Relaxed structures: P42/mnm TiO2(100) on Fm-3m ScN(100)

3 cells of TiO2(100) on 4 of ScN(100), with [010] along [001]; the film is strained by +1.5% and −1.8% in the plane and +0.5% along its normal. The learned potential PET-MAD placed the film on the substrate, for up to three pairs of terminations. DFT then relaxed up to 6 Å on each side of the interface, with the rest of the substrate held and the rest of the film rigid, and the same atoms of each slab alone.

The interface (40 N, 48 O, 40 Sc and 24 Ti atoms), relaxed in r2SCAN+rVV10:
152
Lattice="3.1844 3.1844 0 -6.3688 6.3688 0 0 0 53.76" pbc="T T F"
N 0 3.183 6.674
Sc -1.592 4.775 6.701
Sc 1.592 4.775 6.701
N -3.184 6.367 6.674
N 0 6.367 6.674
Sc -4.777 7.96 6.701
Sc -1.592 7.96 6.701
N -3.184 9.552 6.674
N 1.591 1.591 8.859
Sc -3.182 3.185 8.875
Sc 0.003 3.185 8.875
N -1.594 4.775 8.859
N 1.591 4.775 8.859
Sc -6.366 6.369 8.875
Sc -3.182 6.369 8.875
N -1.594 7.96 8.859
N 0 0 11.094
Sc -1.592 1.592 11.094
Sc 1.592 1.592 11.094
N -3.184 3.184 11.094
N 0 3.184 11.094
Sc -4.777 4.777 11.094
Sc -1.592 4.777 11.094
N -3.184 6.369 11.094
Sc 0 0 13.346
N -1.592 1.592 13.346
N 1.592 1.592 13.346
Sc -3.184 3.184 13.346
Sc 0 3.184 13.346
N -4.777 4.777 13.346
N -1.592 4.777 13.346
Sc -3.184 6.369 13.346
N 0 0 15.597
Sc -1.592 1.592 15.597
Sc 1.592 1.592 15.597
N -3.184 3.184 15.597
N 0 3.184 15.597
Sc -4.777 4.777 15.597
Sc -1.592 4.777 15.597
N -3.184 6.369 15.597
Sc 0 0 17.849
N -1.592 1.592 17.849
N 1.592 1.592 17.849
Sc -3.184 3.184 17.849
Sc 0 3.184 17.849
N -4.777 4.777 17.849
N -1.592 4.777 17.849
Sc -3.184 6.369 17.849
N 0 0 20.101
Sc -1.592 1.592 20.101
Sc 1.592 1.592 20.101
N -3.184 3.184 20.101
N 0 3.184 20.101
Sc -4.777 4.777 20.101
Sc -1.592 4.777 20.101
N -3.184 6.369 20.101
N 1.591 1.593 22.33
Sc -0.003 3.181 22.345
Sc 3.177 3.186 22.348
N -1.592 4.776 22.33
N 1.586 4.77 22.32
Sc -3.186 6.368 22.335
Sc 0.002 6.362 22.348
N -1.595 7.958 22.319
N 0 0.002 24.579
Sc 1.57 1.605 24.589
N -3.183 3.184 24.579
N -0.017 3.167 24.579
Sc -1.58 4.754 24.59
Sc 1.584 4.769 24.608
N -3.19 6.363 24.57
Sc -1.595 7.959 24.558
N 1.528 4.712 26.728
Sc -3.181 6.372 26.694
N -1.614 7.939 26.69
Sc -0.01 3.174 26.849
N -1.582 4.799 26.772
Sc -0.034 6.387 26.837
N -4.754 7.971 26.772
Sc -3.167 9.52 26.837
O -0.626 2.558 29
O -3.224 4.172 29.163
O -5.38 6.328 29.163
Ti 0.517 1.515 30.112
Ti -1.669 3.7 30.112
Ti -3.883 5.669 30.099
O -1.952 5.485 30.825
O -4.067 7.6 30.825
O 0.115 3.298 31.098
O -0.433 0.653 31.43
O -2.53 2.75 31.43
O -4.662 4.889 31.498
Ti 1.025 4.21 32.358
Ti -1.116 6.293 32.391
Ti -3.26 8.438 32.391
O -2.791 6.761 33.202
O 1.509 2.524 33.255
O -0.659 4.692 33.255
O -1.169 2.014 33.785
O -3.312 4.124 33.754
O -5.428 6.24 33.754
Ti 0.489 1.546 34.677
Ti -1.634 3.669 34.677
Ti -3.757 5.792 34.677
O 0.051 3.235 35.574
O -2.071 5.357 35.574
O -4.194 7.48 35.574
O -0.48 0.582 36.084
O -2.603 2.705 36.084
O -4.726 4.828 36.084
Ti 1.019 4.2 36.981
Ti -1.104 6.323 36.981
Ti -3.227 8.446 36.981
O 1.456 2.511 37.879
O -0.667 4.634 37.879
O -2.79 6.757 37.879
O -1.196 1.98 38.388
O -3.319 4.103 38.388
O -5.442 6.226 38.388
Ti 0.489 1.546 39.286
Ti -1.634 3.669 39.286
Ti -3.757 5.792 39.286
O 0.051 3.235 40.182
O -2.071 5.357 40.182
O -4.194 7.48 40.182
O -0.48 0.582 40.693
O -2.603 2.705 40.693
O -4.726 4.828 40.693
Ti 1.019 4.2 41.59
Ti -1.104 6.323 41.59
Ti -3.227 8.446 41.59
O 1.488 2.548 42.487
O -0.635 4.671 42.487
O -2.758 6.793 42.487
O -1.172 2.011 43.025
O -3.295 4.135 43.025
O -5.418 6.257 43.025
Ti 0.457 1.527 43.905
Ti -1.666 3.65 43.905
Ti -3.789 5.773 43.905
O 0.134 3.317 44.77
O -1.988 5.44 44.77
O -4.112 7.563 44.77
O -0.321 0.736 45.38
O -2.444 2.859 45.38
O -4.567 4.982 45.38
Ti 0.957 4.137 46.166
Ti -1.166 6.26 46.166
Ti -3.289 8.383 46.166
O 1.656 2.715 47.114
O -0.467 4.837 47.114
O -2.59 6.96 47.114

The strained slab of P42/mnm TiO2(100) alone (48 O and 24 Ti atoms), relaxed in r2SCAN+rVV10:
72
Lattice="3.1844 3.1844 0 -6.3688 6.3688 0 0 0 32" pbc="T T F"
O -1.028 2.157 7.021
O -3.151 4.28 7.021
O -5.274 6.403 7.021
Ti 0.398 1.46 7.966
Ti -1.725 3.582 7.966
Ti -3.848 5.705 7.966
O 0.176 3.36 8.758
O -1.947 5.483 8.758
O -4.07 7.606 8.758
O -0.422 0.639 9.37
O -2.545 2.762 9.37
O -4.668 4.885 9.37
Ti 0.969 4.154 10.226
Ti -1.154 6.277 10.226
Ti -3.277 8.4 10.226
O 1.449 2.511 11.108
O -0.674 4.634 11.108
O -2.796 6.757 11.108
O -1.202 1.983 11.653
O -3.325 4.106 11.653
O -5.447 6.229 11.653
Ti 0.463 1.522 12.542
Ti -1.66 3.645 12.542
Ti -3.783 5.768 12.542
O 0.026 3.211 13.439
O -2.097 5.334 13.439
O -4.22 7.457 13.439
O -0.506 0.558 13.95
O -2.629 2.681 13.95
O -4.752 4.804 13.95
Ti 0.993 4.176 14.847
Ti -1.13 6.299 14.847
Ti -3.253 8.422 14.847
O 1.43 2.487 15.744
O -0.693 4.61 15.744
O -2.816 6.733 15.744
O -1.222 1.956 16.253
O -3.345 4.079 16.253
O -5.468 6.202 16.253
Ti 0.463 1.522 17.151
Ti -1.66 3.645 17.151
Ti -3.783 5.768 17.151
O 0.026 3.211 18.048
O -2.097 5.334 18.048
O -4.22 7.457 18.048
O -0.506 0.558 18.559
O -2.629 2.681 18.559
O -4.752 4.804 18.559
Ti 0.993 4.176 19.455
Ti -1.13 6.299 19.455
Ti -3.253 8.422 19.455
O 1.462 2.524 20.352
O -0.661 4.647 20.352
O -2.784 6.77 20.352
O -1.198 1.988 20.89
O -3.321 4.111 20.89
O -5.444 6.234 20.89
Ti 0.431 1.504 21.771
Ti -1.692 3.627 21.771
Ti -3.815 5.749 21.771
O 0.109 3.293 22.636
O -2.014 5.416 22.636
O -4.137 7.539 22.636
O -0.347 0.712 23.246
O -2.47 2.835 23.246
O -4.593 4.958 23.246
Ti 0.931 4.113 24.031
Ti -1.192 6.236 24.031
Ti -3.315 8.359 24.031
O 1.63 2.691 24.979
O -0.493 4.814 24.979
O -2.616 6.936 24.979
